Relaxed structures: FeCuBi2O6

One point defect at a time was put into FeCuBi2O6: O vacancy (3-fold site); Cu vacancy; Bi vacancy (site 2 of 2). The perfect cell has 40 atoms. Its lattice was held, and the atoms relaxed.

FeCuBi2O6 (R3), spin-polarized, not the ground state, relaxed in r2SCAN (doubtful):
{"group": "R3", "cell": {"a": 5.519, "c": 13.66}, "sites": [["Bi", "3a", 0, 0, 0.5014], ["Bi", "3a", 0, 0, 0.9985], ["Cu", "3a", 0, 0, 0.2804], ["Fe", "3a", 0, 0, 0.7772], ["O", "9b", 0.0114, 0.5646, 0.0425], ["O", "9b", 0.0209, 0.4445, 0.5417]]}

A neutral O vacancy (3-fold site) in FeCuBi2O6 (R3), 40-atom cell, spin-polarized, not the ground state, relaxed in r2SCAN (doubtful):
39
Lattice="-5.5189 3.1863 -4.5532 5.5189 3.1863 -4.5532 0 -6.3727 -4.5532" pbc="T T T"
O -1.282 1.141 -10.879
O 1.645 0.492 -10.848
O -0.572 -2.036 -10.642
Cu -0.026 -0.012 -9.898
Bi 0.149 -3.107 -8.82
O 2.962 -3.238 -8.642
O -4.328 -1.069 -8.579
O 4.039 -0.475 -8.596
O -1.513 -0.436 -8.634
O -2.277 -3.297 -8.512
O 1.126 -1.006 -8.536
O 0.254 1.671 -8.425
O -1.598 3.61 -8.321
O 1.18 4.445 -8.308
Fe 2.833 -1.618 -7.655
Fe -2.7 -1.512 -7.664
Fe -0.02 3.226 -7.478
Bi -2.748 -4.617 -6.829
Bi -5.496 0.011 -6.839
Bi 0.23 0.101 -6.817
O -0.32 -4.848 -6.35
O 1.591 -2.568 -6.311
O -1.281 -2.004 -6.279
O -3.147 -0.045 -6.289
O 2.419 -0.045 -6.321
O 4.445 2.105 -6.264
O 1.022 2.448 -6.152
O -3.957 2.771 -6.178
Cu 0.013 -3.172 -5.299
Cu -2.73 1.585 -5.274
Cu 2.766 1.599 -5.307
Bi -2.7 -1.552 -4.641
Bi 2.789 -1.628 -4.618
O -1.57 0.517 -4.13
O 0.35 -1.679 -3.955
O 1.31 1.027 -3.954
Fe -0.033 -0.004 -3.095
Bi 2.683 1.537 -2.229
Bi -0.005 0.018 -0.051

A neutral O vacancy (3-fold site) in FeCuBi2O6 (R3), 40-atom cell, spin-polarized, not the ground state, relaxed in PBEsol:
39
Lattice="-5.4979 3.1742 -4.4335 5.4979 3.1742 -4.4335 0 -6.3484 -4.4335" pbc="T T T"
Bi -0.015 0.011 -13.241
Bi 0.013 3.181 -11.054
Bi -2.786 -1.584 -11.002
O 1.782 0.493 -10.565
O -1.315 1.228 -10.618
O -0.496 -1.924 -10.457
Cu -0.021 -0.026 -9.766
Bi -2.743 1.577 -8.798
Bi 0.119 -3.094 -8.605
O -2.263 -3.214 -8.265
O 3.029 -3.134 -8.324
O -4.274 -1.165 -8.293
O -1.574 -0.502 -8.318
O 3.913 -0.439 -8.297
O 0.245 1.63 -8.299
O 1.217 4.382 -8.251
O 1.146 -1.07 -8.246
O -1.584 3.631 -8.222
Fe -2.71 -1.568 -7.362
Fe -0.005 3.204 -7.367
Fe 2.755 -1.582 -7.346
Bi -2.71 -4.736 -6.643
Bi 0.046 0.063 -6.619
O -0.402 -4.91 -6.174
O 1.704 -2.641 -6.153
O -3.144 -0.121 -6.18
O 4.461 2.101 -6.163
O -1.265 -1.871 -6.128
O 2.298 -0.169 -6.131
O 1.171 2.582 -6.077
O -4.024 2.817 -6.096
Cu 2.736 1.601 -5.259
Cu 0.001 -3.168 -5.248
Cu -2.712 1.577 -5.234
Bi -2.714 -1.578 -4.385
O -1.499 0.488 -3.937
O 0.406 -1.585 -3.842
O 1.212 1.071 -3.825
Fe 0.024 -0.005 -2.933

A neutral Cu vacancy in FeCuBi2O6 (R3), 40-atom cell, spin-polarized, not the ground state, relaxed in r2SCAN (doubtful):
{"group": "R3", "cell": {"a": 11.038, "c": 13.66}, "sites": [["Bi", "3a", 0, 0, 0.5099], ["Bi", "3a", 0, 0, 0.9985], ["Bi", "9b", 0.002, 0.4988, 0.4969], ["Bi", "9b", 0.1698, 0.3445, 0.3354], ["Cu", "9b", 0.1674, 0.8323, 0.0524], ["Fe", "3a", 0, 0, 0.2223], ["Fe", "9b", 0.1628, 0.8288, 0.5531], ["O", "9b", 0.0021, 0.2208, 0.9563], ["O", "9b", 0.0065, 0.7189, 0.9559], ["O", "9b", 0.0102, 0.2894, 0.4587], ["O", "9b", 0.0118, 0.7938, 0.4567], ["O", "9b", 0.042, 0.8856, 0.1225], ["O", "9b", 0.0663, 0.1777, 0.6225], ["O", "9b", 0.1737, 0.0514, 0.2884], ["O", "9b", 0.1904, 0.1286, 0.8015]]}

A neutral Cu vacancy in FeCuBi2O6 (R3), 40-atom cell, spin-polarized, not the ground state, relaxed in PBEsol:
{"group": "R3", "cell": {"a": 10.996, "c": 13.3}, "sites": [["Bi", "3a", 0, 0, 0.5108], ["Bi", "3a", 0, 0, 0.9907], ["Bi", "9b", 0.005, 0.502, 0.4921], ["Bi", "9b", 0.1697, 0.3425, 0.3295], ["Cu", "9b", 0.167, 0.8317, 0.0583], ["Fe", "3a", 0, 0, 0.2192], ["Fe", "9b", 0.1645, 0.8307, 0.5526], ["O", "9b", 0.0003, 0.7164, 0.9568], ["O", "9b", 0.0147, 0.7984, 0.4627], ["O", "9b", 0.0161, 0.2953, 0.4602], ["O", "9b", 0.0344, 0.8851, 0.1251], ["O", "9b", 0.0587, 0.1792, 0.6266], ["O", "9b", 0.1169, 0.4496, 0.6218], ["O", "9b", 0.1651, 0.0467, 0.2866], ["O", "9b", 0.1896, 0.1328, 0.7983]]}

A neutral Bi vacancy (site 2 of 2) in FeCuBi2O6 (R3), 40-atom cell, spin-polarized, not the ground state, relaxed in r2SCAN:
{"group": "R3", "cell": {"a": 11.038, "c": 13.66}, "sites": [["Bi", "3a", 0, 0, 0.9985], ["Bi", "9b", 0.0019, 0.4991, 0.001], ["Bi", "9b", 0.0081, 0.5062, 0.4976], ["Cu", "3a", 0, 0, 0.7089], ["Cu", "9b", 0.1674, 0.8289, 0.0623], ["Fe", "3a", 0, 0, 0.2194], ["Fe", "9b", 0.0068, 0.503, 0.2193], ["O", "9b", 0.0011, 0.2185, 0.9495], ["O", "9b", 0.0128, 0.2921, 0.4602], ["O", "9b", 0.0228, 0.7871, 0.4632], ["O", "9b", 0.0471, 0.8952, 0.1269], ["O", "9b", 0.058, 0.6677, 0.6222], ["O", "9b", 0.0613, 0.1861, 0.6334], ["O", "9b", 0.1668, 0.0574, 0.2868], ["O", "9b", 0.1771, 0.1188, 0.7901]]}

A neutral Bi vacancy (site 2 of 2) in FeCuBi2O6 (R3), 40-atom cell, spin-polarized, not the ground state, relaxed in PBEsol (doubtful):
{"group": "R3", "cell": {"a": 10.996, "c": 13.3}, "sites": [["Bi", "3a", 0, 0, 0.9928], ["Bi", "9b", 0.0037, 0.5, 0.9957], ["Bi", "9b", 0.0098, 0.5059, 0.4908], ["Cu", "3a", 0, 0, 0.7083], ["Cu", "9b", 0.1676, 0.829, 0.0607], ["Fe", "3a", 0, 0, 0.2211], ["Fe", "9b", 0.0093, 0.5057, 0.2202], ["O", "9b", 0.0017, 0.2179, 0.9533], ["O", "9b", 0.0133, 0.2922, 0.4619], ["O", "9b", 0.0206, 0.7902, 0.4624], ["O", "9b", 0.0386, 0.8876, 0.127], ["O", "9b", 0.0534, 0.6675, 0.6229], ["O", "9b", 0.0583, 0.187, 0.639], ["O", "9b", 0.1664, 0.0523, 0.2874], ["O", "9b", 0.1789, 0.1213, 0.7928]]}
